Relaxed structures: P42/mcm AgTaF6(001) on Pnma LaBO3(101)

2 cells of AgTaF6(001) on 1 of LaBO3(101), with [100] along [010]; the film is strained by +3.2% and +1.8% in the plane and −2.6% along its normal. The learned potential PET-MAD placed the film on the substrate, for up to three pairs of terminations. DFT then relaxed up to 6 Å on each side of the interface, with the rest of the substrate held and the rest of the film rigid, and the same atoms of each slab alone.

The interface (8 Ag, 16 B, 48 F, 16 La, 48 O and 8 Ta atoms), relaxed in r2SCAN+rVV10:
144
Lattice="5.1083 0 0 0 10.0764 0 0 0 50.4" pbc="T T F"
O 2.606 9.908 7.144
O 5.049 9.9 7.138
B 3.83 0.333 7.482
La 1.274 1.937 7.607
O 0.097 4.09 7.944
O 2.449 4.072 7.971
O 3.836 1.513 8.235
B 1.275 4.732 8.203
La 1.276 8.255 8.257
O 3.832 7.54 8.811
O 1.282 5.943 8.876
La 3.829 5.213 9.633
B 3.832 8.566 9.711
O 1.279 1.774 9.895
O 2.65 9.143 10.12
O 5.015 9.141 10.119
B 1.279 2.987 10.568
La 3.833 1.369 10.658
O 0.093 3.537 10.961
O 2.465 3.531 10.973
O 2.644 6.494 11.789
O 5.018 6.494 11.788
La 1.278 8.622 12.146
B 3.831 7.037 12.217
O 0.091 0.855 12.632
O 2.463 0.855 12.632
La 1.277 4.754 12.932
O 3.831 8.205 12.936
B 1.277 1.437 13.014
O 3.831 4.145 13.626
O 1.277 2.506 13.872
B 3.831 5.214 14.484
La 3.831 1.897 14.566
O 1.277 8.523 14.562
O 2.645 5.797 14.866
O 5.018 5.797 14.866
B 1.277 9.69 15.281
La 3.831 8.074 15.369
O 0.091 0.17 15.701
O 2.463 0.17 15.701
O 2.645 3.136 16.542
O 5.018 3.136 16.542
La 1.277 5.308 16.875
B 3.831 3.692 16.963
O 0.091 7.585 17.377
O 2.463 7.585 17.377
La 1.277 1.408 17.677
O 3.831 4.859 17.681
B 1.277 8.168 17.76
O 3.831 0.799 18.371
O 1.277 9.237 18.618
B 3.831 1.868 19.229
O 1.277 5.177 19.307
La 3.831 8.628 19.312
O 2.645 2.451 19.611
O 5.018 2.451 19.611
B 1.276 6.34 20.043
La 3.827 4.743 20.105
O 0.09 6.894 20.46
O 2.461 6.888 20.473
O 2.641 9.848 21.289
O 5.014 9.838 21.307
La 1.275 1.952 21.607
B 3.827 0.327 21.689
O 2.453 4.232 22.131
O 0.09 4.262 22.103
O 3.827 1.53 22.359
B 1.272 4.82 22.527
La 1.283 8.132 22.52
O 3.851 7.455 23.278
O 1.282 5.862 23.415
O 1.253 1.694 24.05
La 3.815 5.144 24.036
B 3.852 8.583 24.058
O 2.673 9.228 24.333
O 5.027 9.199 24.397
La 3.867 1.395 24.715
B 1.29 2.923 24.721
O 2.524 3.398 25.046
O 0.091 3.513 24.98
Ag 1.366 8.902 26.167
F 3.031 5.708 26.545
F 0.118 6.923 26.795
F 0.142 1.659 27.03
F 3.099 0.45 27.084
Ta 4.011 6.224 28.1
F 2.922 7.817 28.144
F 4.994 4.636 28.293
Ta 4.232 1.08 28.536
F 0.275 9.615 28.514
F 3.091 2.579 28.666
F 2.713 5.487 29.298
F 5.094 7.036 29.441
F 3.106 0.098 29.7
F 0.34 1.956 29.686
Ag 1.581 8.471 30.483
Ag 1.755 3.708 30.57
F 5.091 5.103 31.419
F 0.041 0.033 31.481
F 3.31 2.075 31.467
F 3.268 7.094 31.488
Ta 4.217 1.051 32.796
F 0.487 2.381 32.797
F 2.843 4.756 32.797
Ta 4.217 6.089 32.796
F 0.487 7.419 32.797
F 2.843 9.794 32.797
F 0.091 0.093 34.121
F 3.236 2.009 34.123
F 0.091 5.131 34.121
F 3.236 7.047 34.123
Ag 1.664 3.571 35.051
Ag 1.664 8.61 35.051
F 3.237 0.092 35.987
F 0.089 2.018 35.991
F 3.237 5.131 35.987
F 0.089 7.056 35.991
Ta 4.219 1.051 37.313
F 2.842 2.382 37.312
F 0.484 4.755 37.309
Ta 4.219 6.089 37.313
F 2.842 7.421 37.312
F 0.484 9.793 37.309
F 3.237 0.091 38.638
F 0.095 2.002 38.643
F 3.237 5.13 38.638
F 0.095 7.04 38.643
Ag 1.647 3.585 39.499
Ag 1.644 8.628 39.576
F 3.393 7.227 40.532
F 3.036 1.991 40.643
F 0.237 5.148 40.64
F 5.012 10.006 40.562
F 0.277 2.273 41.703
F 2.994 4.893 41.688
F 0.658 7.5 41.754
F 2.63 9.726 41.776
Ta 4.04 0.89 41.876
Ta 4.348 6.269 41.86
Ag 1.643 3.586 43.078
F 3.416 7.106 43.239
F 4.981 0.065 43.257
F 3.17 1.935 43.269
F 0.091 5.218 43.261

The strained slab of P42/mcm AgTaF6(001) alone (8 Ag, 48 F and 8 Ta atoms), relaxed in r2SCAN+rVV10:
64
Lattice="5.1083 0 0 0 10.0764 0 0 0 30.24" pbc="T T F"
F 3.181 0.258 6.931
F 0.189 6.94 6.921
F 0.146 1.795 6.962
F 3.217 5.412 6.952
Ag 1.678 8.643 7.102
Ta 4.139 1.198 8.332
F 0.406 4.545 8.349
Ta 4.332 6.008 8.323
F 2.952 2.657 8.354
F 3.211 7.569 8.578
F 0.161 9.719 8.592
F 2.93 0.295 9.534
F 0.436 6.907 9.525
F 3.266 5.165 9.647
F 0.093 2.048 9.656
Ag 1.676 3.612 10.576
Ag 1.671 8.645 10.661
F 0.012 0.084 11.51
F 3.337 7.134 11.507
F 3.279 2.101 11.55
F 0.07 5.119 11.552
Ta 4.228 1.091 12.857
F 0.498 2.421 12.858
F 2.854 4.796 12.858
Ta 4.228 6.13 12.857
F 0.498 7.459 12.858
F 2.854 9.835 12.858
F 0.101 0.133 14.182
F 3.247 2.049 14.184
F 0.101 5.171 14.182
F 3.247 7.088 14.184
Ag 1.674 3.612 15.112
Ag 1.674 8.65 15.112
F 3.247 0.133 16.048
F 3.247 5.171 16.048
F 0.1 2.058 16.052
F 0.1 7.097 16.052
Ta 4.229 1.091 17.373
F 2.853 2.423 17.373
F 0.495 4.796 17.37
Ta 4.229 6.129 17.373
F 2.853 7.461 17.373
F 0.495 9.834 17.37
F 3.248 0.132 18.699
F 0.106 2.042 18.704
F 3.248 5.17 18.699
F 0.106 7.08 18.704
Ag 1.658 3.626 19.559
Ag 1.655 8.668 19.637
F 3.404 7.267 20.593
F 5.023 10.046 20.622
F 3.046 2.032 20.704
F 0.248 5.188 20.7
F 3.004 4.933 21.749
F 0.288 2.314 21.764
F 0.668 7.54 21.815
F 2.641 9.766 21.837
Ta 4.051 0.931 21.937
Ta 4.359 6.309 21.921
Ag 1.654 3.626 23.139
F 4.992 0.105 23.318
F 3.181 1.975 23.33
F 0.101 5.258 23.321
F 3.427 7.146 23.3
